Relaxed structures from a DFT study of a regular Ge-Ge bond near the interface of nitrided GeO2 on Ge(001)

They can include metastable forms and reference structures, such as a clean host or a free molecule. Learned potentials proposed many of the starting structures, and made any amorphous part.

A reaction's end (Ge125H5N8O56, charge +1), relaxed in r2SCAN:
194
Lattice="11.3532 0 0 0 11.3532 0 0.4159 -0.037 28.0251" pbc="T T T"
O 5.506 0.033 0.185
O 5.627 5.446 0.18
O 0.196 6.222 0.281
Ge 6.871 6.59 0.773
Ge 4.483 10.056 0.82
Ge 1.176 0.927 0.867
Ge 4.44 4.384 1
Ge 10.652 10.583 0.957
Ge 1.557 7.104 1.099
Ge 7.676 1.893 1.185
Ge 9.507 3.563 1.158
Ge 5.852 8.463 2.102
Ge 0.175 2.731 2.223
Ge 8.588 5.588 2.224
Ge 8.799 0.055 2.319
Ge 0.179 8.706 2.281
Ge 2.937 11.294 2.277
Ge 5.798 2.851 2.369
Ge 2.969 5.666 2.429
Ge 10.071 7.116 3.552
Ge 7.305 9.879 3.561
Ge 4.378 1.368 3.68
Ge 1.532 4.183 3.695
Ge 4.435 7.156 3.7
Ge 10.132 1.44 3.822
Ge 7.205 4.281 3.799
Ge 1.606 9.936 3.817
Ge 0.115 5.671 5.036
Ge 5.857 11.289 5.027
Ge 2.968 2.788 5.118
Ge 8.674 8.489 5.054
Ge 0.185 0.011 5.201
Ge 8.666 2.859 5.169
Ge 5.819 5.738 5.16
Ge 3.027 8.508 5.169
Ge 7.246 1.373 6.498
Ge 4.389 4.251 6.51
Ge 10.086 4.293 6.543
Ge 1.57 7.044 6.5
Ge 7.264 7.134 6.549
Ge 4.457 9.934 6.541
Ge 10.09 9.904 6.521
Ge 1.583 1.419 6.604
Ge 5.823 2.814 7.898
Ge 8.678 5.708 7.946
Ge 0.168 8.48 7.915
Ge 8.673 11.336 7.936
Ge 0.149 2.862 7.97
Ge 2.982 5.65 7.954
Ge 5.845 8.523 7.983
Ge 3.024 11.336 7.956
Ge 7.238 4.262 9.302
Ge 1.605 9.882 9.344
Ge 4.423 1.411 9.35
Ge 10.078 1.422 9.38
Ge 1.577 4.247 9.395
Ge 4.408 7.08 9.386
Ge 10.108 7.102 9.362
Ge 7.274 9.94 9.378
Ge 0.18 11.302 10.736
Ge 5.843 0.008 10.759
Ge 3.006 2.805 10.775
Ge 8.632 2.891 10.757
Ge 5.847 5.644 10.774
Ge 0.17 5.697 10.777
Ge 3.001 8.495 10.832
Ge 8.691 8.512 10.773
Ge 1.61 1.336 12.163
Ge 7.189 1.485 12.162
Ge 4.427 4.213 12.19
Ge 10.058 4.329 12.172
Ge 7.281 7.083 12.181
Ge 4.478 9.933 12.21
Ge 10.125 9.902 12.187
Ge 1.567 7.063 12.256
Ge 8.667 0.067 13.44
Ge 11.465 2.793 13.421
Ge 3.026 5.596 13.605
Ge 5.898 8.488 13.62
Ge 3.077 11.334 13.647
Ge 5.765 2.809 13.703
Ge 8.69 5.764 13.687
Ge 11.476 8.463 13.69
Ge 10.041 1.46 14.869
Ge 1.515 4.097 14.862
Ge 7.352 10.031 14.909
Ge 7.275 4.247 14.995
Ge 4.454 7.045 15
Ge 1.643 9.888 14.996
Ge 4.383 1.37 15.249
Ge 9.995 7.203 15.295
Ge 11.564 0.092 16.154
Ge 8.724 2.878 16.344
Ge 0.339 5.692 16.253
Ge 6.01 5.784 16.404
Ge 2.761 8.134 16.356
Ge 2.524 2.548 16.506
Ge 9.062 9.266 16.497
Ge 5.979 11.276 16.503
O 1.689 6.764 16.581
O 7.207 7.036 16.884
N 1.222 1.332 17.191
H 9.655 3.722 17.205
N 10.459 10.319 17.186
O 4.952 10.193 17.481
Ge 7.239 1.603 17.775
O 11.529 4.774 17.797
N 2.958 3.618 18.003
O 5.403 5.247 17.984
O 5.698 2.454 18.1
O 3.194 8.221 18.062
N 8.078 9.389 18.09
Ge 7.327 7.775 18.486
Ge 4.69 3.778 18.61
Ge 4.56 9.029 18.732
Ge 1.548 0.656 18.841
Ge 11.106 9.63 18.783
O 1.385 10.257 18.811
Ge 1.555 4.451 18.853
O 11.241 7.89 18.871
O 5.755 7.856 19.206
O 3.202 0.974 19.294
N 8.214 1.14 19.313
O 8.421 6.829 19.425
Ge 8.43 10.63 19.455
O 1.918 5.989 19.596
O 8.59 4.018 19.792
O 0.408 0.96 20.126
O 10.019 10.18 20.061
Ge 0.531 6.891 20.164
O 0.97 3.602 20.258
O 4.136 9.71 20.275
O 4.773 3.796 20.364
Ge 8.908 5.59 20.519
O 7.142 10.144 20.521
Ge 3.901 0.023 20.591
Ge 8.457 2.453 20.629
O 10.604 5.884 20.838
O 5.39 0.874 20.874
Ge 11.624 2.328 21.186
Ge 5.38 2.539 21.428
O 1.213 7.875 21.434
O 9.922 2.388 21.618
O 7.096 2.713 21.757
O 2.874 0.092 21.992
O 8.016 5.679 22.034
Ge 7.199 9.981 22.246
O 8.197 8.538 22.394
O 1.212 2.25 22.682
O 4.202 2.578 22.761
H 5.822 9.938 22.858
O 8.19 11.294 22.917
Ge 2.787 1.532 22.982
Ge 7.61 7.046 23.031
Ge 1.585 7.434 23.068
O 5.877 7.215 23.199
O 1.692 5.654 23.264
O 3.159 8.076 23.525
O 11.605 8.242 23.9
Ge 4.536 7.303 24.295
Ge 8.504 0.007 24.63
O 2.95 0.886 24.599
O 8.418 6.972 24.57
Ge 2.528 5.131 24.741
O 4.203 5.624 24.698
O 9.265 1.565 24.992
Ge 11.035 9.341 25.124
O 9.37 9.895 25.075
O 0.435 10.931 25.211
O 2.551 3.468 25.277
H 7.012 4.179 25.395
O 6.91 11.275 25.414
N 8 4.254 25.614
Ge 2.025 -0.003 25.789
O 1.762 6.282 25.816
O 4.944 8.193 25.751
Ge 8.604 5.929 25.918
O 10.353 5.584 26.12
O 2.61 9.744 26.135
O 5.019 1.927 26.174
Ge 8.73 2.711 26.207
Ge 3.398 2.542 26.566
O 11.161 8.323 26.57
Ge 11.656 6.653 26.653
Ge 6.308 0.881 26.758
H 10.428 4.22 26.781
Ge 3.876 8.866 26.987
N 2.224 1.218 27.139
O 10.159 3.329 27.202
O 8.114 6.923 27.268
N 7.727 1.817 27.388
H 10.501 10.279 27.599
O 3.078 7.543 27.825
O 3.663 3.699 27.86

A reaction's end (Ge125H5N8O56, charge +1), relaxed in r2SCAN:
194
Lattice="11.3532 0 0 0 11.3532 0 0.4159 -0.037 28.0251" pbc="T T T"
O 5.555 0.056 0.165
O 5.658 5.451 0.163
O 0.116 6.142 0.19
Ge 1.196 0.934 0.833
Ge 6.908 6.588 0.761
Ge 4.512 10.062 0.766
Ge 10.663 10.583 0.914
Ge 9.874 3.917 0.992
Ge 4.437 4.41 0.958
Ge 1.488 7.046 1.012
Ge 7.449 1.653 1.219
H 8.644 2.802 1.483
Ge 5.864 8.47 2.064
Ge 0.245 2.734 2.232
Ge 0.165 8.677 2.221
Ge 2.947 11.272 2.236
Ge 8.834 0 2.339
Ge 8.571 5.616 2.264
Ge 5.726 2.86 2.389
Ge 2.945 5.671 2.382
Ge 10.079 7.122 3.562
Ge 7.306 9.849 3.57
Ge 4.343 1.345 3.691
Ge 1.575 4.18 3.712
Ge 4.434 7.153 3.653
Ge 10.139 1.458 3.789
Ge 7.22 4.24 3.786
Ge 1.607 9.903 3.764
Ge 0.128 5.664 5.03
Ge 5.859 11.281 5.02
Ge 2.974 2.776 5.146
Ge 5.819 5.723 5.119
Ge 3.032 8.496 5.143
Ge 8.677 8.477 5.072
Ge 0.194 -0.002 5.151
Ge 8.675 2.841 5.169
Ge 7.251 1.357 6.496
Ge 4.407 4.245 6.506
Ge 10.092 4.287 6.535
Ge 1.581 7.038 6.491
Ge 7.254 7.111 6.538
Ge 4.453 9.922 6.527
Ge 10.103 9.908 6.507
Ge 1.571 1.397 6.596
Ge 5.835 2.808 7.896
Ge 2.991 5.643 7.947
Ge 8.677 5.696 7.939
Ge 0.177 8.477 7.903
Ge 3.023 11.325 7.948
Ge 8.681 11.325 7.933
Ge 0.145 2.847 7.965
Ge 5.841 8.51 7.972
Ge 4.425 1.404 9.341
Ge 7.245 4.253 9.305
Ge 10.111 7.097 9.349
Ge 1.609 9.873 9.342
Ge 10.076 1.415 9.382
Ge 1.581 4.236 9.384
Ge 4.41 7.071 9.385
Ge 7.275 9.926 9.368
Ge 0.181 11.294 10.733
Ge 5.845 -0.001 10.751
Ge 3.01 2.797 10.77
Ge 8.634 2.882 10.763
Ge 5.85 5.636 10.773
Ge 0.173 5.689 10.768
Ge 3.002 8.487 10.832
Ge 8.693 8.501 10.767
Ge 1.612 1.328 12.158
Ge 7.187 1.475 12.163
Ge 4.429 4.206 12.189
Ge 10.062 4.324 12.17
Ge 7.285 7.074 12.181
Ge 4.48 9.928 12.207
Ge 10.124 9.893 12.182
Ge 1.567 7.054 12.257
Ge 8.668 0.057 13.44
Ge 11.468 2.786 13.416
Ge 3.029 5.59 13.609
Ge 5.902 8.484 13.617
Ge 3.078 11.329 13.646
Ge 5.766 2.804 13.706
Ge 8.694 5.757 13.691
Ge 11.471 8.454 13.69
Ge 10.043 1.454 14.864
Ge 1.511 4.092 14.861
Ge 7.347 10.03 14.914
Ge 7.28 4.24 15.002
Ge 4.462 7.043 15.002
Ge 1.639 9.883 14.992
Ge 4.378 1.37 15.251
Ge 9.987 7.207 15.305
Ge 11.562 0.088 16.154
Ge 8.723 2.861 16.349
Ge 0.332 5.686 16.251
Ge 2.756 8.129 16.349
Ge 6.022 5.788 16.411
Ge 2.519 2.549 16.509
Ge 9.046 9.274 16.517
Ge 5.967 11.272 16.504
O 1.697 6.745 16.556
O 7.227 7.028 16.907
N 1.218 1.331 17.19
H 9.659 3.701 17.21
N 10.454 10.319 17.187
O 4.934 10.173 17.456
Ge 7.236 1.587 17.785
O 11.53 4.766 17.794
N 2.961 3.626 18
O 5.402 5.253 17.983
O 5.698 2.46 18.063
O 3.169 8.217 18.059
N 8.062 9.402 18.115
Ge 7.315 7.783 18.505
Ge 4.696 3.777 18.603
Ge 4.536 9.027 18.724
Ge 1.542 0.655 18.842
Ge 11.107 9.625 18.78
O 1.384 10.256 18.805
Ge 1.559 4.458 18.854
O 11.214 7.881 18.851
O 5.732 7.858 19.196
O 3.199 0.974 19.283
N 8.2 1.132 19.333
O 8.385 6.867 19.496
Ge 8.435 10.624 19.497
O 1.891 6.002 19.6
O 8.535 4.032 19.814
O 0.402 0.964 20.125
O 10.038 10.179 20.066
Ge 0.484 6.883 20.157
O 1.003 3.592 20.258
O 4.131 9.717 20.265
O 4.806 3.797 20.355
Ge 3.905 0.03 20.583
Ge 8.452 2.457 20.639
Ge 8.863 5.597 20.559
O 7.222 10.112 20.633
O 5.399 0.878 20.84
O 10.574 5.851 20.825
Ge 11.63 2.333 21.186
Ge 5.391 2.533 21.424
O 1.124 7.889 21.428
O 9.928 2.413 21.609
O 7.102 2.686 21.784
O 2.878 0.106 21.982
O 7.984 5.693 22.083
Ge 7.317 10.006 22.366
O 8.228 8.511 22.591
O 1.214 2.252 22.683
O 4.21 2.581 22.746
Ge 2.793 1.543 22.975
Ge 7.431 7.04 23.042
O 5.703 7.368 22.952
H 5.942 10.071 22.981
O 8.381 11.285 22.994
Ge 1.498 7.445 23.063
O 1.629 5.67 23.254
O 3.04 8.133 23.537
O 11.518 8.226 23.916
Ge 4.474 7.354 24.188
O 2.982 0.89 24.588
O 4.189 5.663 24.57
Ge 8.62 0.023 24.723
Ge 2.522 5.148 24.699
O 7.689 6.811 24.74
O 9.425 1.519 25.174
O 2.601 3.473 25.206
Ge 11.072 9.341 25.179
O 9.397 9.872 25.221
O 0.466 10.935 25.153
O 6.97 -0.027 25.399
H 7.14 4.039 25.357
N 8.102 4.166 25.649
O 10.335 5.827 25.683
O 4.906 8.203 25.671
Ge 2.036 0.015 25.768
Ge 8.589 5.877 25.876
O 1.802 6.246 25.851
O 5.032 1.938 26.15
O 2.601 9.77 26.166
Ge 8.908 2.725 26.359
Ge 3.408 2.561 26.519
Ge 11.61 6.623 26.543
O 11.337 8.359 26.625
Ge 6.343 0.93 26.721
Ge 3.877 8.852 26.946
N 2.235 1.243 27.112
O 10.268 3.323 27.322
N 7.736 1.844 27.437
O 8.342 6.794 27.361
H 10.456 10.326 27.572
O 3.676 3.723 27.811
O 3.109 7.547 27.853

A reaction's end (Ge125H5N8O56, charge +1), relaxed in r2SCAN:
194
Lattice="11.3532 0 0 0 11.3532 0 0.4159 -0.037 28.0251" pbc="T T T"
O 5.564 0.076 0.213
O 5.744 5.287 0.177
O 0.188 6.163 0.192
Ge 6.956 6.483 0.768
Ge 4.524 10.052 0.776
Ge 1.179 0.926 0.856
Ge 10.663 10.564 0.929
Ge 4.444 4.366 1.017
Ge 1.525 7.07 1.024
Ge 9.562 3.604 1.101
Ge 7.718 1.957 1.299
Ge 5.875 8.418 2.034
Ge 0.169 2.718 2.221
Ge 0.167 8.666 2.244
Ge 2.948 11.263 2.242
Ge 8.803 0.018 2.29
Ge 8.612 5.542 2.292
Ge 5.781 2.846 2.437
Ge 2.947 5.668 2.397
Ge 7.3 9.841 3.532
Ge 10.077 7.099 3.566
Ge 4.364 1.323 3.69
Ge 1.543 4.158 3.682
Ge 4.443 7.14 3.664
Ge 10.13 1.421 3.804
Ge 1.605 9.9 3.778
Ge 7.208 4.27 3.85
Ge 0.13 5.65 5.032
Ge 5.86 11.252 5.019
Ge 2.966 2.767 5.118
Ge 3.032 8.488 5.145
Ge 8.676 8.477 5.052
Ge 8.671 2.825 5.181
Ge 5.804 5.732 5.168
Ge 0.183 11.331 5.173
Ge 7.245 1.341 6.498
Ge 4.384 4.233 6.512
Ge 10.092 4.275 6.539
Ge 1.58 7.026 6.492
Ge 7.258 7.126 6.548
Ge 4.452 9.909 6.534
Ge 10.092 9.888 6.517
Ge 1.571 1.395 6.589
Ge 5.823 2.795 7.893
Ge 8.677 5.692 7.937
Ge 0.172 8.461 7.907
Ge 3.018 11.32 7.945
Ge 8.674 11.315 7.939
Ge 0.147 2.842 7.967
Ge 2.98 5.633 7.957
Ge 5.839 8.509 7.985
Ge 4.417 1.397 9.344
Ge 7.237 4.247 9.297
Ge 1.603 9.866 9.339
Ge 10.073 1.408 9.381
Ge 1.572 4.231 9.394
Ge 4.406 7.064 9.388
Ge 10.108 7.087 9.357
Ge 7.269 9.925 9.38
Ge 0.176 11.288 10.732
Ge 5.837 -0.002 10.758
Ge 3.004 2.792 10.774
Ge 8.628 2.879 10.758
Ge 5.846 5.63 10.773
Ge 0.168 5.683 10.778
Ge 2.997 8.482 10.832
Ge 8.688 8.496 10.77
Ge 1.605 1.323 12.159
Ge 7.182 1.475 12.164
Ge 4.423 4.205 12.19
Ge 10.052 4.32 12.172
Ge 7.279 7.07 12.183
Ge 4.472 9.924 12.21
Ge 10.118 9.89 12.183
Ge 1.565 7.052 12.262
Ge 8.662 0.055 13.441
Ge 11.461 2.783 13.416
Ge 3.031 5.591 13.616
Ge 5.896 8.481 13.619
Ge 3.068 11.324 13.647
Ge 5.761 2.805 13.705
Ge 8.688 5.757 13.693
Ge 11.464 8.453 13.689
Ge 10.035 1.452 14.865
Ge 1.506 4.09 14.858
Ge 7.341 10.028 14.916
Ge 7.271 4.242 15.002
Ge 4.463 7.046 15.014
Ge 1.628 9.88 14.993
Ge 4.37 1.371 15.244
Ge 9.982 7.207 15.306
Ge 11.552 0.086 16.156
Ge 0.326 5.684 16.249
Ge 8.717 2.864 16.346
Ge 2.743 8.128 16.349
Ge 6.026 5.789 16.422
Ge 2.513 2.547 16.504
Ge 9.038 9.274 16.524
Ge 5.958 11.278 16.498
O 1.692 6.74 16.565
O 7.256 6.997 16.944
N 1.211 1.33 17.187
H 9.649 3.703 17.213
N 10.442 10.326 17.198
O 4.916 10.197 17.461
Ge 7.226 1.594 17.777
O 11.521 4.763 17.794
N 2.953 3.624 17.995
O 5.395 5.252 17.99
O 5.687 2.455 18.085
O 3.142 8.241 18.062
N 8.05 9.407 18.125
Ge 7.304 7.79 18.523
Ge 4.683 3.779 18.605
Ge 4.516 9.044 18.72
Ge 1.523 0.668 18.845
Ge 1.553 4.459 18.847
Ge 11.094 9.634 18.791
O 1.369 10.268 18.832
O 11.2 7.889 18.856
O 5.708 7.868 19.181
O 3.174 0.994 19.301
N 8.19 1.148 19.331
Ge 8.425 10.638 19.496
O 1.895 6.005 19.58
O 8.338 6.921 19.596
O 8.506 4.056 19.816
O 0.36 0.992 20.108
Ge 0.493 6.885 20.146
O 10.021 10.187 20.077
O 1.014 3.605 20.269
O 4.124 9.729 20.267
O 4.787 3.808 20.358
Ge 3.883 0.038 20.59
Ge 8.428 2.475 20.632
Ge 8.868 5.606 20.573
O 7.203 10.16 20.641
O 10.585 5.843 20.804
O 5.377 0.887 20.86
Ge 11.609 2.353 21.18
Ge 5.364 2.546 21.428
O 1.142 7.878 21.42
O 9.904 2.445 21.608
O 7.081 2.704 21.791
O 2.853 0.109 21.988
O 8.051 5.686 22.14
Ge 7.291 10.017 22.367
O 8.238 8.544 22.564
O 1.18 2.252 22.684
O 4.177 2.593 22.747
Ge 2.763 1.55 22.974
Ge 7.477 7.065 23.047
O 5.748 7.361 22.963
H 5.915 10.057 22.985
Ge 1.528 7.43 23.051
O 8.319 11.299 23.063
O 1.647 5.656 23.256
O 3.079 8.115 23.502
O 11.555 8.226 23.894
Ge 4.501 7.339 24.182
H 7.768 4.033 24.509
O 4.223 5.641 24.537
O 2.946 0.91 24.589
Ge 2.553 5.151 24.701
O 7.795 6.869 24.739
Ge 8.627 11.282 24.777
O 2.589 3.486 25.239
Ge 11.112 9.309 25.178
O 9.415 9.783 25.213
O 0.459 10.921 25.153
O 9.47 1.38 25.313
N 8.193 4.155 25.421
O 10.437 5.862 25.624
O 7.036 11.273 25.569
O 4.927 8.19 25.664
Ge 2.026 0.01 25.772
Ge 8.691 5.858 25.809
O 1.881 6.29 25.84
O 4.986 1.889 26.135
O 2.634 9.769 26.116
Ge 8.965 2.768 26.235
Ge 3.374 2.55 26.542
Ge 11.685 6.622 26.557
O 11.396 8.359 26.63
Ge 6.278 0.918 26.77
Ge 3.903 8.868 26.932
N 2.207 1.23 27.123
O 10.169 3.429 27.313
N 7.554 2.166 27.406
O 8.419 6.601 27.368
H 7.016 3.04 27.48
H 10.484 10.286 27.579
O 3.699 3.668 27.854
O 3.157 7.579 27.876

A reaction's end (Ge125H5N8O56, charge +1), relaxed in HSE06:
194
Lattice="11.3532 0 0 0 11.3532 0 0.4159 -0.037 28.0251" pbc="T T T"
O 5.58 0.05 0.181
O 5.657 5.456 0.205
O 0.124 6.175 0.213
Ge 1.2 0.928 0.837
Ge 6.912 6.588 0.774
Ge 4.532 10.063 0.778
Ge 10.669 10.576 0.934
Ge 9.855 3.889 1.024
Ge 4.446 4.409 0.987
Ge 1.492 7.063 1.032
Ge 7.429 1.637 1.224
H 8.629 2.793 1.53
Ge 5.871 8.464 2.079
Ge 0.247 2.72 2.244
Ge 2.955 11.27 2.24
Ge 8.832 -0.004 2.346
Ge 8.579 5.615 2.273
Ge 0.168 8.68 2.252
Ge 5.73 2.862 2.413
Ge 2.946 5.676 2.393
Ge 10.078 7.123 3.576
Ge 7.308 9.846 3.58
Ge 4.339 1.344 3.703
Ge 1.572 4.181 3.717
Ge 4.436 7.153 3.665
Ge 10.137 1.454 3.796
Ge 7.227 4.243 3.797
Ge 1.616 9.909 3.778
Ge 0.127 5.663 5.035
Ge 5.859 11.279 5.024
Ge 5.82 5.722 5.127
Ge 8.677 8.477 5.082
Ge 0.194 -0.001 5.159
Ge 2.97 2.778 5.152
Ge 8.679 2.841 5.176
Ge 3.037 8.498 5.152
Ge 7.251 1.357 6.497
Ge 4.406 4.246 6.509
Ge 10.095 4.286 6.541
Ge 1.582 7.038 6.492
Ge 7.253 7.111 6.545
Ge 4.457 9.923 6.534
Ge 10.104 9.908 6.513
Ge 1.568 1.399 6.602
Ge 5.835 2.807 7.895
Ge 2.99 5.644 7.948
Ge 8.678 5.695 7.941
Ge 0.178 8.476 7.904
Ge 3.022 11.325 7.949
Ge 8.682 11.327 7.934
Ge 0.144 2.848 7.97
Ge 5.841 8.51 7.977
Ge 4.425 1.405 9.338
Ge 7.244 4.252 9.303
Ge 10.112 7.097 9.349
Ge 1.608 9.873 9.341
Ge 10.073 1.416 9.385
Ge 1.58 4.237 9.384
Ge 4.407 7.072 9.385
Ge 7.276 9.928 9.368
Ge 5.845 0.002 10.747
Ge 0.179 11.295 10.729
Ge 3.009 2.798 10.765
Ge 8.631 2.884 10.764
Ge 5.849 5.636 10.768
Ge 0.172 5.689 10.766
Ge 3 8.488 10.831
Ge 8.694 8.503 10.762
Ge 1.611 1.33 12.15
Ge 7.183 1.477 12.162
Ge 4.43 4.205 12.182
Ge 10.058 4.327 12.168
Ge 7.284 7.076 12.172
Ge 4.479 9.931 12.2
Ge 10.124 9.895 12.177
Ge 1.565 7.054 12.253
Ge 8.668 0.058 13.433
Ge 11.465 2.785 13.409
Ge 3.077 -0.018 13.633
Ge 3.031 5.589 13.599
Ge 5.902 8.488 13.605
Ge 5.76 2.803 13.703
Ge 8.688 5.759 13.683
Ge 11.467 8.455 13.68
Ge 1.512 4.094 14.849
Ge 10.043 1.451 14.86
Ge 7.342 10.032 14.905
Ge 7.276 4.241 14.994
Ge 4.468 7.043 14.983
Ge 1.641 9.886 14.971
Ge 4.367 1.374 15.246
Ge 9.979 7.209 15.288
Ge 11.56 0.077 16.145
Ge 0.333 5.698 16.223
Ge 8.723 2.862 16.34
Ge 2.761 8.135 16.319
Ge 6.02 5.791 16.4
Ge 2.503 2.546 16.505
O 1.678 6.777 16.514
Ge 9.039 9.27 16.505
Ge 5.962 11.276 16.492
O 7.225 7.018 16.909
N 1.224 1.31 17.175
H 9.655 3.705 17.204
N 10.458 10.295 17.161
O 4.962 10.173 17.459
Ge 7.224 1.595 17.767
O 11.533 4.773 17.752
O 5.348 5.25 17.942
O 5.694 2.482 18.025
N 2.936 3.605 18.008
O 3.178 8.23 18.022
N 8.074 9.393 18.113
Ge 7.317 7.782 18.498
Ge 4.676 3.774 18.584
Ge 4.535 9.026 18.708
Ge 1.55 0.637 18.822
Ge 1.532 4.454 18.837
Ge 11.096 9.623 18.762
O 1.369 10.247 18.774
O 11.198 7.887 18.878
O 5.734 7.867 19.174
O 3.199 0.943 19.271
N 8.178 1.136 19.314
O 8.357 6.846 19.493
Ge 8.43 10.633 19.478
O 1.86 5.99 19.589
O 8.548 4.032 19.827
O 10.038 10.216 20.03
O 0.443 0.953 20.122
O 0.899 3.603 20.21
Ge 0.476 6.884 20.168
O 4.13 9.713 20.244
O 4.809 3.781 20.33
Ge 3.904 0.018 20.578
Ge 8.446 2.45 20.622
Ge 8.856 5.598 20.563
O 7.246 10.127 20.639
O 5.384 0.879 20.83
O 10.555 5.881 20.839
Ge 11.621 2.321 21.165
Ge 5.386 2.53 21.408
O 1.139 7.866 21.438
O 9.921 2.362 21.58
O 7.094 2.678 21.757
O 2.892 0.099 21.981
O 7.973 5.701 22.077
Ge 7.333 10.006 22.367
O 1.23 2.262 22.639
O 8.226 8.508 22.591
O 4.202 2.574 22.72
Ge 2.791 1.538 22.959
Ge 7.437 7.041 23.047
O 5.714 7.367 22.979
H 5.954 10.067 22.976
O 8.379 11.277 23.021
Ge 1.506 7.446 23.074
O 1.631 5.68 23.294
O 3.048 8.122 23.547
O 11.54 8.246 23.919
Ge 4.481 7.356 24.201
O 2.953 0.915 24.578
O 4.188 5.672 24.581
Ge 8.619 0.019 24.743
Ge 2.53 5.156 24.728
O 7.726 6.804 24.732
O 9.408 1.516 25.201
O 2.617 3.493 25.248
Ge 11.082 9.348 25.182
O 9.415 9.883 25.235
O 0.48 10.932 25.173
H 7.18 4.044 25.293
O 6.979 -0.033 25.429
N 8.11 4.172 25.667
O 10.342 5.842 25.724
O 4.901 8.196 25.687
Ge 2.043 0.032 25.772
Ge 8.598 5.881 25.889
O 1.806 6.237 25.883
O 5.01 1.896 26.165
O 2.654 9.811 26.163
Ge 8.899 2.727 26.376
Ge 3.41 2.561 26.543
Ge 11.622 6.636 26.567
O 11.357 8.368 26.619
Ge 6.343 0.927 26.736
Ge 3.888 8.864 26.956
N 2.23 1.25 27.121
O 10.241 3.324 27.353
O 8.317 6.796 27.363
N 7.72 1.859 27.45
H 10.465 10.291 27.596
O 3.707 3.692 27.846
O 3.092 7.598 27.878
